Relaxed point defects in Y2Si2O7 (P-1)

Each is one defect in a periodic cell, named by the atoms that it adds and removes. Nearby atoms may have rearranged, and its site needn't be the most stable one. Unless it was free, the lattice is the bulk crystal's, which may come from another functional.

One interstitial Cu atom (CuO56Si16Y16, charge +1), loosely relaxed in r2SCAN:
89
Lattice="-6.3989 -6.6304 -0.0028 -6.8168 6.6374 0.0143 0.2058 0.9297 -11.9933" pbc="T T T"
O -11.53 1.495 -11.894
O -4.915 1.494 -11.93
Cu -9.32 4.42 -11.735
O -6.375 -1.339 -11.016
O -6.568 5.295 -10.999
O -1.879 2.803 -10.844
Y -10.847 -0.302 -10.655
O -8.472 2.811 -10.672
Y -6.026 -3.628 -10.604
Y -4.348 -0.217 -10.594
Si -7.441 -0.141 -10.601
Si -0.812 -0.131 -10.624
Y -6.159 3.01 -10.572
O -4.198 4.081 -10.478
O -3.964 -2.592 -10.42
Si -3.139 3.026 -9.87
O -8.718 -0.625 -9.76
O -2.127 -0.649 -9.837
O -6.287 -5.763 -9.744
O -6.465 0.85 -9.744
Si -9.773 2.946 -9.715
O -3.983 1.697 -9.431
O -10.597 1.619 -9.35
O -5.882 -3.189 -8.271
O -9.027 -3.081 -8.318
O -11.158 -0.796 -8.214
O -4.549 -0.774 -8.223
O -6.11 3.436 -8.236
O -9.296 3.542 -8.21
Y -8.915 -0.808 -7.587
Y -2.285 -0.788 -7.62
Y -12.355 1.228 -7.645
Y -5.76 1.245 -7.641
O -8.025 1.26 -7.452
O -1.415 1.26 -7.497
Si -5.484 -1.877 -7.428
Si -5.693 4.749 -7.403
Si -2.448 2.418 -7.121
Si -9.061 2.398 -7.037
O -6.718 -0.951 -6.878
O -6.931 5.682 -6.876
O -10.413 1.652 -6.564
O -3.802 1.682 -6.623
O -4.563 -2.354 -6.135
O -4.773 4.284 -6.102
O -8.283 -3.331 -5.86
O -8.502 3.294 -5.793
O -9.232 -0.742 -5.353
O -2.621 -0.731 -5.4
O -6.124 -4.735 -5.116
O -6.324 1.908 -5.084
Si -10.596 -1.454 -4.851
Si -3.983 -1.447 -4.9
Si -7.352 -3.799 -4.57
O -11.626 -0.291 -4.486
O -5.008 -0.286 -4.52
Si -7.554 2.826 -4.522
Y -10.776 1.784 -4.359
Y -4.132 1.783 -4.385
Y -7.278 -0.3 -4.336
Y -0.689 -0.274 -4.314
O -1.884 1.747 -3.752
O -3.791 -2.571 -3.699
O -6.916 -2.491 -3.74
O -8.488 1.722 -3.731
O -4.018 4.044 -3.65
O -7.144 4.146 -3.695
O -9.028 -0.757 -2.556
O -2.471 -0.665 -2.588
Si -3.304 -1.989 -2.178
O -6.564 0.108 -2.232
O -10.891 1.575 -2.176
O -4.324 1.603 -2.208
O -6.743 6.739 -2.223
Si -9.879 -2.074 -2.106
O -9.032 3.565 -1.566
O -8.821 -3.126 -1.496
Y -6.849 -2.056 -1.398
Si -12.193 1.106 -1.351
Si -5.604 1.113 -1.374
Y -8.719 1.165 -1.433
Y -6.973 4.602 -1.391
Y -2.169 1.265 -1.321
O -4.558 -1.842 -1.183
O -11.131 -1.837 -1.123
O -6.438 -4.326 -0.972
O -6.681 2.303 -0.96
O -1.467 -0.523 -0.083
O -8.132 -0.509 -0.039

One interstitial Cu atom (CuO56Si16Y16, charge +3), loosely relaxed in r2SCAN:
89
Lattice="-6.3989 -6.6304 -0.0028 -6.8168 6.6374 0.0143 0.2058 0.9297 -11.9933" pbc="T T T"
O -4.854 1.45 -11.957
O -11.559 1.525 -11.875
O -6.378 -1.294 -11.011
O -8.738 3.056 -11.026
O -6.594 5.275 -11.005
O -1.92 2.778 -10.842
Y -6.138 -3.636 -10.601
Y -10.86 -0.27 -10.645
Si -7.459 -0.117 -10.587
Si -0.836 -0.144 -10.631
Y -6.094 3.058 -10.587
O -4.025 -2.519 -10.485
Y -4.386 -0.097 -10.471
O -4.19 4.126 -10.506
Si -3.15 3.08 -9.851
O -6.288 -5.776 -9.76
O -8.732 -0.61 -9.751
O -2.172 -0.61 -9.844
O -6.524 0.938 -9.757
Si -9.816 3.017 -9.747
O -10.561 1.667 -9.401
O -4.07 1.805 -9.405
O -5.842 -3.143 -8.327
O -9.019 -3.039 -8.314
O -6.148 3.497 -8.263
O -9.236 3.571 -8.296
O -11.174 -0.745 -8.231
O -4.562 -0.722 -8.22
Y -8.929 -0.77 -7.576
Y -2.278 -0.717 -7.606
Y -12.361 1.264 -7.641
Y -5.776 1.32 -7.604
O -8.028 1.288 -7.484
O -1.402 1.31 -7.531
Si -5.488 -1.843 -7.434
Si -5.703 4.795 -7.416
Si -9.047 2.437 -7.067
Si -2.432 2.458 -7.115
O -6.726 -0.942 -6.859
O -6.926 5.728 -6.845
O -10.408 1.705 -6.598
O -3.773 1.688 -6.63
O -4.552 -2.348 -6.161
O -4.757 4.297 -6.143
O -8.255 -3.315 -5.844
O -8.477 3.313 -5.815
O -2.618 -0.736 -5.385
O -9.252 -0.704 -5.341
O -6.098 -4.757 -5.136
O -6.297 1.916 -5.117
Si -10.59 -1.482 -4.865
Si -3.977 -1.47 -4.914
Si -7.319 -3.821 -4.566
O -4.996 -0.319 -4.497
Si -7.537 2.814 -4.542
O -11.626 -0.341 -4.445
Y -7.247 -0.35 -4.369
Y -10.746 1.686 -4.377
Y -4.096 1.737 -4.396
Y -0.663 -0.287 -4.339
O -8.46 1.692 -3.753
O -1.853 1.719 -3.756
O -3.786 -2.602 -3.684
O -6.873 -2.526 -3.716
O -4.003 4.012 -3.669
O -7.189 4.118 -3.653
O -8.948 -0.837 -2.568
O -2.479 -0.689 -2.584
Si -3.211 -2.044 -2.232
O -6.495 0.031 -2.218
O -4.293 1.589 -2.222
O -6.744 6.747 -2.219
Si -9.873 -2.112 -2.13
O -10.854 1.576 -2.138
O -8.834 -3.156 -1.472
Y -8.641 1.068 -1.505
O -8.999 3.494 -1.495
Y -6.931 -2.089 -1.391
Si -12.192 1.114 -1.35
Si -5.564 1.09 -1.388
Y -6.883 4.605 -1.378
Y -2.161 1.245 -1.332
O -11.104 -1.808 -1.139
O -6.43 -4.303 -0.973
O -4.288 -2.085 -0.953
O -6.649 2.265 -0.966
O -1.47 -0.561 -0.108
Cu -3.207 -3.298 -0.001
O -8.168 -0.476 -0.017

One interstitial Cu atom (CuO56Si16Y16, charge -1), loosely relaxed in r2SCAN:
89
Lattice="-6.3989 -6.6304 -0.0028 -6.8168 6.6374 0.0143 0.2058 0.9297 -11.9933" pbc="T T T"
O -1.315 0.415 -11.979
O -4.789 1.54 -11.937
O -11.513 1.518 -11.836
O -6.236 -1.309 -11.208
O -6.588 5.285 -10.973
O -8.257 -3.781 -10.829
O -8.497 2.81 -10.819
Y -10.883 -0.28 -10.655
Y -4.189 -0.282 -10.725
Y -5.997 -3.531 -10.553
Si -0.817 -0.149 -10.554
Y -6.18 2.977 -10.608
Si -7.349 -0.247 -10.516
O -3.998 -2.555 -10.379
O -4.208 4.065 -10.438
O -8.861 -0.432 -9.923
Si -3.14 3.003 -9.862
O -6.399 0.879 -9.767
Si -9.744 2.998 -9.82
O -6.247 -5.762 -9.733
O -2.09 -0.633 -9.707
O -3.924 1.646 -9.44
O -10.584 1.687 -9.343
O -6.971 -1.519 -8.99
O -9.048 -3.142 -8.287
O -6.058 3.429 -8.258
O -9.157 3.547 -8.286
O -11.083 -0.82 -8.175
O -4.56 -0.738 -8.233
O -5.656 -3.313 -7.913
Si -5.843 -1.684 -7.825
Y -8.754 -0.853 -7.734
Y -12.289 1.106 -7.654
Y -5.672 1.28 -7.676
Y -2.342 -0.825 -7.532
O -7.962 1.235 -7.5
O -1.346 1.216 -7.476
Si -5.646 4.722 -7.396
Si -8.92 2.43 -7.091
Si -2.385 2.367 -7.11
O -6.887 5.659 -6.89
O -6.622 -0.873 -6.617
O -3.725 1.607 -6.615
O -10.326 1.799 -6.528
Cu -4.497 -3.029 -6.355
O -4.767 4.219 -6.091
O -8.246 3.304 -5.881
O -8.213 -3.392 -5.848
O -9.196 -0.767 -5.429
O -2.562 -0.685 -5.268
O -5.992 -4.71 -5.088
O -6.186 1.862 -5.041
Si -3.904 -1.594 -4.857
Si -10.525 -1.509 -4.879
Si -7.262 -3.819 -4.554
O -11.558 -0.34 -4.491
Si -7.419 2.808 -4.532
O -4.913 -0.411 -4.385
Y -7.192 -0.317 -4.374
Y -4.001 1.592 -4.369
Y -0.617 -0.324 -4.244
Y -10.614 1.676 -4.235
O -8.398 1.727 -3.774
O -6.886 -2.495 -3.733
O -1.762 1.709 -3.725
O -3.915 4.013 -3.665
O -7.05 4.119 -3.675
O -3.653 -2.642 -3.553
O -2.294 -0.751 -2.466
O -9.018 -0.71 -2.527
O -13.072 0.094 -2.171
O -6.489 0.135 -2.238
O -4.229 1.591 -2.211
Si -9.841 -2.06 -2.107
O -10.837 1.566 -2.092
Si -3.174 -2.067 -2.043
O -8.773 -3.104 -1.488
Y -6.798 -1.996 -1.395
Si -5.52 1.12 -1.378
O -8.955 3.495 -1.402
Si -12.156 1.113 -1.296
Y -2.125 1.274 -1.261
Y -7.017 4.586 -1.331
Y -8.675 1.208 -1.232
O -11.112 -1.844 -1.135
O -4.449 -1.811 -1.099
O -6.587 2.311 -0.95
O -6.416 -4.332 -0.945
O -7.949 -0.504 -0.016

One interstitial Cu atom (CuO56Si16Y16, charge -3), loosely relaxed in r2SCAN:
89
Lattice="-6.3989 -6.6304 -0.0028 -6.8168 6.6374 0.0143 0.2058 0.9297 -11.9933" pbc="T T T"
O -4.871 1.535 -11.98
O -11.442 1.485 -11.913
O -6.348 -1.282 -11.037
O -6.559 5.309 -11.014
O -8.425 2.824 -10.851
O -8.259 -3.764 -10.838
Y -5.97 -3.599 -10.703
Y -4.181 -0.259 -10.728
Y -6.131 3.057 -10.656
Y -10.863 -0.244 -10.627
Si -7.423 -0.098 -10.648
Si -0.78 -0.119 -10.585
O -3.945 -2.551 -10.527
O -4.174 4.154 -10.474
O -6.514 0.973 -9.853
Si -9.688 3.059 -9.888
Si -3.129 3.073 -9.883
O -6.169 -5.768 -9.774
O -8.716 -0.588 -9.831
O -2.063 -0.571 -9.739
O -3.999 1.75 -9.531
O -10.536 1.749 -9.393
O -6.314 -3.042 -8.671
O -4.594 -0.699 -8.573
O -9.104 3.62 -8.359
O -9.129 -3.092 -8.258
O -6.068 3.529 -8.295
O -11.136 -0.695 -8.194
Si -5.539 -1.888 -7.785
Y -5.773 1.257 -7.798
Y -5.555 -5.221 -7.706
Y -8.852 -0.779 -7.654
O -8.063 1.295 -7.562
O -1.4 1.291 -7.569
Y -2.477 -0.765 -7.544
Si -5.695 4.83 -7.413
O -6.676 -0.74 -7.319
Si -2.524 2.332 -7.138
Si -8.967 2.524 -7.124
O -6.93 5.745 -6.871
O -3.809 1.383 -6.799
O -10.366 1.841 -6.573
Cu -4.424 -2.923 -6.299
O -4.774 4.294 -6.131
O -8.197 3.29 -5.905
O -8.659 -3.708 -5.65
O -6.557 -2.53 -5.661
O -9.091 -0.892 -5.435
O -2.483 -0.617 -5.218
O -6.046 -4.889 -5.114
O -6.15 1.81 -5.073
Si -10.476 -1.526 -4.871
Si -3.749 -1.628 -4.768
Si -7.196 -3.719 -4.662
Si -7.373 2.758 -4.559
Y -7.02 -0.637 -4.466
O -11.423 -0.302 -4.482
Y -3.861 1.58 -4.457
O -4.825 -0.447 -4.413
Y -0.498 -0.255 -4.339
Y -10.635 1.826 -4.3
O -8.409 1.748 -3.776
O -1.664 1.683 -3.669
O -3.937 3.985 -3.654
O -7.017 4.093 -3.708
O -7.014 -2.654 -3.384
O -3.648 -2.612 -3.394
O -9.059 -0.739 -2.535
O -2.289 -0.766 -2.391
O -6.498 0.063 -2.267
O -4.217 1.522 -2.281
O -13.01 0.074 -2.219
Si -9.866 -2.08 -2.096
O -10.806 1.602 -2.141
Si -3.167 -2.055 -1.917
Si -5.525 1.09 -1.457
O -8.841 -3.11 -1.387
Si -12.106 1.1 -1.36
Y -8.652 1.232 -1.403
Y -2.071 1.291 -1.389
Y -7.002 4.602 -1.4
Y -6.823 -2.035 -1.349
O -8.944 3.512 -1.284
O -11.148 -1.867 -1.139
O -6.574 2.309 -1.061
O -6.366 -4.337 -1.004
O -4.463 -1.814 -0.997
O -8.115 -0.497 -0.091
O -1.427 -0.437 -0.01

One interstitial Cu atom (CuO56Si16Y16, charge -2, atomic moments summing to 0.6 μB), loosely relaxed in r2SCAN:
89
Lattice="-6.3989 -6.6304 -0.0028 -6.8168 6.6374 0.0143 0.2058 0.9297 -11.9933" pbc="T T T"
O -1.301 0.44 -11.952
O -4.796 1.553 -11.938
O -11.509 1.522 -11.839
O -6.229 -1.301 -11.201
O -6.584 5.296 -10.964
O -8.491 2.801 -10.88
O -8.243 -3.756 -10.814
Y -4.177 -0.266 -10.716
Y -10.884 -0.257 -10.628
Y -6.17 2.993 -10.616
Y -5.98 -3.526 -10.516
Si -7.349 -0.244 -10.515
Si -0.814 -0.141 -10.531
O -3.974 -2.552 -10.393
O -4.2 4.093 -10.447
O -8.857 -0.443 -9.916
Si -9.716 2.995 -9.855
Si -3.137 3.031 -9.864
O -6.433 0.917 -9.785
O -6.232 -5.762 -9.711
O -2.088 -0.632 -9.698
O -3.938 1.682 -9.465
O -10.568 1.699 -9.367
O -6.949 -1.503 -8.975
O -4.583 -0.655 -8.37
O -9.057 3.518 -8.353
O -9.053 -3.138 -8.281
O -6.043 3.445 -8.269
O -11.086 -0.8 -8.159
O -5.676 -3.329 -7.941
Si -5.77 -1.673 -7.829
Y -8.722 -0.862 -7.722
Y -5.682 1.285 -7.7
Y -12.326 1.115 -7.596
Y -2.399 -0.894 -7.507
O -7.946 1.223 -7.493
O -1.386 1.194 -7.488
Si -5.645 4.732 -7.388
Si -8.908 2.429 -7.116
Si -2.409 2.35 -7.114
O -6.896 5.651 -6.879
O -6.571 -0.856 -6.623
O -3.76 1.611 -6.618
O -10.313 1.796 -6.571
Cu -4.419 -2.966 -6.418
O -4.774 4.218 -6.085
O -8.238 3.3 -5.895
O -8.235 -3.424 -5.841
O -9.164 -0.826 -5.446
O -2.583 -0.665 -5.215
O -6.123 -4.87 -5.076
O -6.198 1.842 -5.018
Si -10.517 -1.51 -4.878
Si -3.919 -1.636 -4.849
Si -7.304 -3.865 -4.543
O -11.529 -0.327 -4.5
Si -7.435 2.794 -4.529
O -4.942 -0.461 -4.364
Y -7.202 -0.334 -4.378
Y -4.007 1.519 -4.376
Y -10.701 1.804 -4.284
Y -0.611 -0.328 -4.249
O -8.434 1.724 -3.787
O -6.893 -2.545 -3.73
O -1.816 1.701 -3.677
O -3.916 4.008 -3.663
O -7.062 4.105 -3.669
O -3.6 -2.615 -3.501
O -8.986 -0.74 -2.525
O -2.265 -0.741 -2.413
O -13.063 0.104 -2.169
O -6.496 0.136 -2.236
O -4.23 1.582 -2.214
Si -9.841 -2.071 -2.111
O -10.838 1.584 -2.101
Si -3.154 -2.051 -2.001
O -8.782 -3.111 -1.469
Y -6.807 -1.997 -1.391
Si -5.524 1.124 -1.383
O -8.945 3.507 -1.35
Si -12.148 1.125 -1.297
Y -8.677 1.207 -1.265
Y -2.117 1.282 -1.253
Y -7.012 4.602 -1.325
O -11.112 -1.84 -1.142
O -4.444 -1.794 -1.078
O -6.584 2.319 -0.96
O -6.411 -4.324 -0.938
O -7.962 -0.522 -0.024

One interstitial Cu atom (CuO56Si16Y16, atomic moments summing to 0.7 μB), loosely relaxed in r2SCAN:
89
Lattice="-6.3989 -6.6304 -0.0028 -6.8168 6.6374 0.0143 0.2058 0.9297 -11.9933" pbc="T T T"
O -4.914 1.456 -11.955
O -11.42 1.546 -11.921
Cu -9.179 4.682 -11.716
O -6.378 -1.351 -11.008
O -6.567 5.29 -10.939
O -8.495 2.846 -10.806
O -1.903 2.842 -10.802
Y -10.876 -0.284 -10.655
Y -6.039 -3.671 -10.635
Y -4.284 -0.267 -10.616
Si -7.451 -0.166 -10.598
Si -0.798 -0.102 -10.599
Y -6.152 3.005 -10.589
O -4.217 4.106 -10.465
O -3.997 -2.609 -10.428
O -8.725 -0.665 -9.76
Si -9.76 2.956 -9.792
Si -3.171 3.047 -9.846
O -6.173 -5.784 -9.711
O -2.085 -0.413 -9.666
O -6.532 0.875 -9.749
O -10.503 1.6 -9.356
O -4.064 1.739 -9.446
O -5.871 -3.204 -8.269
O -9.047 -3.093 -8.286
O -4.556 -0.77 -8.25
O -9.236 3.548 -8.28
O -11.149 -0.8 -8.17
O -6.125 3.442 -8.231
Y -5.755 1.243 -7.679
Y -8.911 -0.8 -7.598
Y -2.291 -0.812 -7.56
Y -12.348 1.227 -7.641
Si -5.479 -1.875 -7.453
O -8.015 1.253 -7.442
O -1.392 1.258 -7.445
Si -5.698 4.741 -7.384
Si -9.045 2.418 -7.083
Si -2.448 2.399 -7.101
O -6.719 -0.97 -6.891
O -6.928 5.674 -6.837
O -3.803 1.642 -6.638
O -10.401 1.693 -6.587
O -4.51 -2.31 -6.175
O -4.782 4.246 -6.09
O -8.323 -3.362 -5.816
O -8.474 3.328 -5.845
O -9.232 -0.773 -5.363
O -2.63 -0.669 -5.33
O -6.122 -4.72 -5.092
O -6.317 1.909 -5.101
Si -10.597 -1.476 -4.855
Si -3.988 -1.434 -4.893
Si -7.554 2.83 -4.554
Si -7.365 -3.813 -4.539
O -11.613 -0.292 -4.522
O -5.034 -0.296 -4.507
Y -10.762 1.785 -4.372
Y -4.135 1.774 -4.399
Y -7.294 -0.294 -4.331
Y -0.658 -0.29 -4.3
O -8.495 1.706 -3.797
O -3.773 -2.577 -3.735
O -6.954 -2.487 -3.728
O -1.881 1.722 -3.717
O -7.149 4.138 -3.71
O -4.036 4.029 -3.647
O -9.079 -0.763 -2.546
O -2.415 -0.757 -2.457
Si -3.319 -2.075 -2.159
O -6.619 0.111 -2.226
O -10.911 1.564 -2.226
O -4.343 1.558 -2.234
O -6.71 6.711 -2.244
Si -9.93 -2.081 -2.092
O -9.064 3.411 -1.678
O -8.871 -3.138 -1.485
Y -6.884 -2.069 -1.388
Si -12.188 1.097 -1.367
Si -5.625 1.097 -1.383
Y -8.771 1.155 -1.385
Y -7.082 4.608 -1.354
O -4.66 -1.93 -1.301
Y -2.184 1.259 -1.302
O -4.795 4.775 -1.122
O -6.452 -4.346 -0.994
O -6.682 2.294 -0.949
O -8.162 -0.546 -0.034
O -1.17 -0.25 -0.01

One interstitial Cu atom (CuO56Si16Y16, charge +2, atomic moments summing to 1 μB), loosely relaxed in r2SCAN:
89
Lattice="-6.3989 -6.6304 -0.0028 -6.8168 6.6374 0.0143 0.2058 0.9297 -11.9933" pbc="T T T"
Cu -3 -2.368 -11.993
O -11.55 1.512 -11.877
O -4.881 1.461 -11.939
O -6.38 -1.31 -11.011
O -6.597 5.285 -11.008
O -8.654 2.999 -10.936
O -1.918 2.788 -10.84
Y -6.103 -3.629 -10.593
Y -10.869 -0.28 -10.642
Si -7.459 -0.126 -10.599
Si -0.839 -0.137 -10.633
Y -6.156 3.047 -10.589
Y -4.379 -0.14 -10.497
O -4.216 4.106 -10.495
O -4.042 -2.542 -10.424
Si -3.163 3.062 -9.858
O -6.288 -5.774 -9.759
O -8.734 -0.619 -9.766
O -2.167 -0.6 -9.835
O -6.52 0.911 -9.752
Si -9.801 3.002 -9.753
O -10.564 1.652 -9.38
O -4.056 1.77 -9.404
O -5.879 -3.16 -8.293
O -9.031 -3.052 -8.316
O -6.143 3.483 -8.253
O -9.244 3.563 -8.277
O -11.171 -0.76 -8.225
O -4.568 -0.733 -8.217
Y -8.926 -0.778 -7.586
Y -2.28 -0.748 -7.612
Y -12.356 1.258 -7.644
Y -5.77 1.302 -7.613
O -8.027 1.277 -7.474
O -1.408 1.292 -7.521
Si -5.495 -1.852 -7.429
Si -5.702 4.784 -7.409
Si -9.049 2.429 -7.067
Si -2.436 2.446 -7.118
O -6.728 -0.941 -6.861
O -6.926 5.718 -6.848
O -10.406 1.695 -6.587
O -3.782 1.692 -6.624
O -4.551 -2.344 -6.159
O -4.76 4.296 -6.131
O -8.257 -3.318 -5.853
O -8.477 3.311 -5.819
O -9.243 -0.713 -5.35
O -2.62 -0.725 -5.394
O -6.096 -4.747 -5.13
O -6.296 1.914 -5.117
Si -10.587 -1.473 -4.861
Si -3.976 -1.461 -4.912
Si -7.321 -3.811 -4.571
O -11.618 -0.322 -4.455
O -4.998 -0.308 -4.505
Si -7.531 2.823 -4.548
Y -7.254 -0.331 -4.363
Y -10.743 1.718 -4.368
Y -4.099 1.747 -4.39
Y -0.669 -0.285 -4.336
O -8.455 1.704 -3.759
O -1.855 1.733 -3.759
O -3.78 -2.593 -3.702
O -6.88 -2.511 -3.725
O -3.992 4.024 -3.665
O -7.147 4.132 -3.687
O -8.966 -0.8 -2.573
O -2.467 -0.678 -2.601
Si -3.224 -2.03 -2.225
O -6.501 0.06 -2.225
O -4.29 1.594 -2.21
O -6.741 6.747 -2.22
Si -9.861 -2.091 -2.122
O -10.858 1.57 -2.144
O -8.983 3.515 -1.555
O -8.808 -3.135 -1.484
Y -8.647 1.111 -1.481
Y -6.869 -2.075 -1.39
Si -5.564 1.098 -1.377
Y -6.92 4.6 -1.386
Si -12.187 1.108 -1.347
Y -2.155 1.252 -1.337
O -11.107 -1.817 -1.141
O -6.427 -4.313 -0.971
O -4.372 -2.028 -1.043
O -6.645 2.28 -0.966
O -1.478 -0.544 -0.103
O -8.143 -0.489 -0.037

One interstitial H atom (HO56Si16Y16, charge +1), loosely relaxed in r2SCAN:
89
Lattice="-6.3989 -6.6304 -0.0028 -6.8168 6.6374 0.0143 0.2058 0.9297 -11.9933" pbc="T T T"
O -4.829 1.396 -11.961
O -11.548 1.457 -11.943
O -6.363 -1.344 -11.013
O -6.578 5.274 -10.989
O -8.465 2.807 -10.862
O -1.869 2.786 -10.841
Y -5.979 -3.642 -10.6
O -3.961 -2.527 -10.64
Y -10.859 -0.285 -10.649
Si -7.429 -0.15 -10.583
Si -0.833 -0.162 -10.609
Y -6.163 3.011 -10.578
Y -4.3 -0.218 -10.494
O -4.187 4.088 -10.491
Si -9.75 3.044 -9.926
Si -3.128 3.039 -9.87
O -6.275 -5.78 -9.766
O -2.123 -0.609 -9.755
O -8.714 -0.613 -9.741
O -6.445 0.852 -9.747
O -10.632 1.744 -9.489
O -4.001 1.736 -9.409
O -5.878 -3.159 -8.279
O -9.002 -3.077 -8.317
O -9.257 3.557 -8.35
O -11.152 -0.755 -8.243
O -4.529 -0.761 -8.207
O -6.111 3.468 -8.242
Y -12.355 1.265 -7.685
Y -8.894 -0.819 -7.575
Y -2.248 -0.836 -7.58
Y -5.757 1.275 -7.629
O -1.408 1.247 -7.478
O -8.027 1.26 -7.512
Si -5.476 -1.859 -7.419
Si -5.67 4.781 -7.422
Si -9.062 2.42 -7.152
Si -2.432 2.418 -7.117
O -6.706 -0.935 -6.865
O -6.894 5.702 -6.846
O -10.416 1.69 -6.642
O -3.795 1.709 -6.607
O -4.707 4.318 -6.153
O -4.542 -2.347 -6.14
O -8.244 -3.32 -5.867
O -8.487 3.296 -5.881
O -2.622 -0.727 -5.358
O -9.233 -0.685 -5.332
O -6.092 -4.736 -5.1
O -6.308 1.915 -5.126
Si -10.576 -1.461 -4.861
Si -3.979 -1.467 -4.88
Si -7.331 -3.807 -4.565
Si -7.553 2.831 -4.581
O -11.623 -0.323 -4.468
O -5.016 -0.317 -4.498
Y -10.712 1.706 -4.397
Y -4.111 1.733 -4.375
Y -7.272 -0.295 -4.298
Y -0.662 -0.277 -4.329
O -8.466 1.724 -3.764
O -1.871 1.728 -3.768
O -3.78 -2.624 -3.7
O -6.928 -2.498 -3.717
O -3.991 4.03 -3.676
O -7.171 4.15 -3.735
O -9.021 -0.765 -2.512
O -2.576 -0.699 -2.531
Si -3.196 -2.133 -2.198
O -6.51 0.027 -2.207
O -10.921 1.57 -2.202
O -4.317 1.593 -2.214
O -6.802 6.713 -2.222
Si -9.902 -2.084 -2.116
O -8.863 -3.155 -1.492
O -8.972 3.481 -1.541
Y -6.966 -2.075 -1.377
Si -12.224 1.083 -1.386
Si -5.571 1.063 -1.368
Y -6.99 4.552 -1.358
Y -8.751 1.215 -1.303
Y -2.197 1.224 -1.281
O -11.163 -1.86 -1.152
O -4.483 -2.149 -1.102
O -6.453 -4.338 -0.979
O -6.635 2.245 -0.935
H -4.3 -2.9 -0.465
O -1.509 -0.577 -0.069
O -8.139 -0.545 -0.026

One interstitial H atom (HO56Si16Y16, charge -1), loosely relaxed in r2SCAN:
89
Lattice="-6.3989 -6.6304 -0.0028 -6.8168 6.6374 0.0143 0.2058 0.9297 -11.9933" pbc="T T T"
O -11.494 1.472 -11.933
O -4.922 1.473 -11.899
O -6.394 -1.374 -10.992
O -6.578 5.283 -11.033
O -1.891 2.79 -10.875
O -8.478 2.794 -10.838
Y -5.981 -3.644 -10.61
Y -10.871 -0.318 -10.643
Y -4.274 -0.32 -10.629
Si -7.451 -0.176 -10.559
Si -0.836 -0.172 -10.604
O -3.997 -2.59 -10.479
Y -6.188 3 -10.52
O -4.21 4.05 -10.452
Si -9.756 2.978 -9.878
Si -3.144 2.972 -9.883
O -6.288 -5.754 -9.79
O -2.171 -0.607 -9.82
O -8.727 -0.659 -9.715
O -6.472 0.826 -9.728
O -10.584 1.646 -9.454
O -3.977 1.647 -9.441
H -7.03 5.217 -8.599
O -8.987 -3.154 -8.339
O -5.853 -3.224 -8.262
O -11.193 -0.74 -8.266
O -9.22 3.457 -8.315
O -4.477 -0.835 -8.181
O -6.001 3.292 -8.117
Y -12.341 1.226 -7.687
Y -2.076 -0.953 -7.631
Y -5.72 1.161 -7.626
Y -8.964 -0.941 -7.536
O -1.402 1.189 -7.482
Si -5.836 4.811 -7.508
Si -5.444 -1.916 -7.41
O -8.026 1.15 -7.448
Si -9.044 2.324 -7.12
Si -2.432 2.356 -7.124
O -6.701 -1.009 -6.891
O -10.42 1.643 -6.611
O -3.796 1.699 -6.574
O -6.832 5.707 -6.485
O -4.654 4.417 -6.239
O -4.571 -2.413 -6.088
O -8.224 -3.347 -5.903
O -8.484 3.242 -5.866
O -2.612 -0.785 -5.4
O -9.195 -0.7 -5.309
O -6.096 -4.741 -5.085
O -6.311 1.889 -5.078
Si -3.968 -1.485 -4.875
Si -10.58 -1.445 -4.886
Si -7.339 -3.811 -4.575
Si -7.553 2.815 -4.553
O -5.002 -0.32 -4.508
O -11.565 -0.299 -4.377
Y -4.127 1.742 -4.361
Y -10.736 1.764 -4.372
Y -7.278 -0.293 -4.277
Y -0.647 -0.303 -4.337
O -1.89 1.73 -3.784
O -3.791 -2.602 -3.661
O -6.944 -2.499 -3.729
O -8.48 1.73 -3.734
O -3.979 4.026 -3.702
O -7.152 4.127 -3.719
O -9.026 -0.749 -2.501
O -2.488 -0.724 -2.532
O -6.559 0.079 -2.193
O -10.919 1.581 -2.2
O -4.325 1.569 -2.186
O -6.783 6.728 -2.205
Si -9.893 -2.08 -2.127
Si -3.3 -2.068 -2.096
O -8.84 -3.15 -1.521
O -9.05 3.51 -1.483
Y -6.878 -2.067 -1.364
Si -12.204 1.091 -1.37
Y -7.063 4.571 -1.371
Si -5.607 1.092 -1.341
Y -8.79 1.244 -1.279
Y -2.16 1.223 -1.313
O -4.774 4.747 -1.173
O -4.579 -1.877 -1.138
O -6.449 -4.346 -0.966
O -6.678 2.281 -0.938
O -1.503 -0.548 -0.062
O -8.153 -0.557 -0.002
